Relaxed point defects in Cs7GeAs7S15 (P1)

Each is one defect in a periodic cell, named by the atoms that it adds and removes. Nearby atoms may have rearranged, and its site needn't be the most stable one. Unless it was free, the lattice is the bulk crystal's, which may come from another functional.

One As vacancy (As13Cs14Ge2S30, net moment 1 μB), relaxed in r2SCAN+rVV10:
59
Lattice="-4.7752 -1.978 9.6496 -4.1961 4.0389 -19.2718 -8.1145 -18.2648 19.3678" pbc="T T T"
Cs -4.244 1.577 -12.552
S -7.753 1.545 -11.667
S -5.969 0.399 -9.009
Cs -6.514 -3.47 -8.64
As -6.239 0.777 -6.72
As -9.755 -5.395 -6.121
S -7.393 -0.967 -6.125
S -4.167 0.088 -5.993
S -7.83 -4.635 -5.179
Cs -4.989 -2.791 -4.364
Ge -8.036 -5.502 -3.044
Cs -2.12 -0.662 -2.953
S -6.098 -5.038 -2.056
S -9.667 -4.562 -2.048
S -5.662 -0.503 -1.99
S -11.239 -8.112 -1.397
Cs -7.983 -9.033 -0.228
Cs -7.371 -2.817 0.515
S -3.806 -1.562 0.64
S -7.943 -6.142 1.716
As -4.112 -1.2 2.923
Cs -11.187 -10.889 3.025
As -12.798 -14.415 3.342
S -6.622 -9.027 3.261
S -5.21 -2.984 3.48
As -7.784 -7.095 3.634
S -2.051 -1.877 3.712
S -6.063 -5.948 4.685
S -12.227 -13.593 5.256
Cs -2.813 -4.954 5.274
As -6.642 -9.631 5.484
S -12.364 -9.661 6.317
Ge -6.262 -7.294 6.51
As -10.074 -9.049 6.691
S -4.307 -7.377 7.63
S -7.643 -6.395 7.867
S -9.425 -10.288 8.304
Cs -5.77 -10.773 9.166
S -13.812 -14.382 9.347
S -10.546 -13.583 9.37
As -15.402 -16.061 9.712
As -11.805 -15.179 10.113
Cs -5.322 -4.824 10.172
Cs -9.274 -7.702 10.769
S -5.868 -8.1 11.5
Cs -8.631 -13.35 12.263
S -12.108 -14.721 12.366
S -5.509 -11.506 12.691
As -10.716 -16.454 12.992
S -10.14 -15.779 14.943
S -9.384 -12.382 15.539
Cs -13.561 -15.464 15.921
As -7.644 -10.87 16.258
S -11.647 -16.355 18.85
S -8.394 -15.443 19.095
As -13.234 -18.03 19.337
As -9.636 -17.121 19.647
S -10.037 -16.789 21.908
Cs -11.5 -17.351 25.591
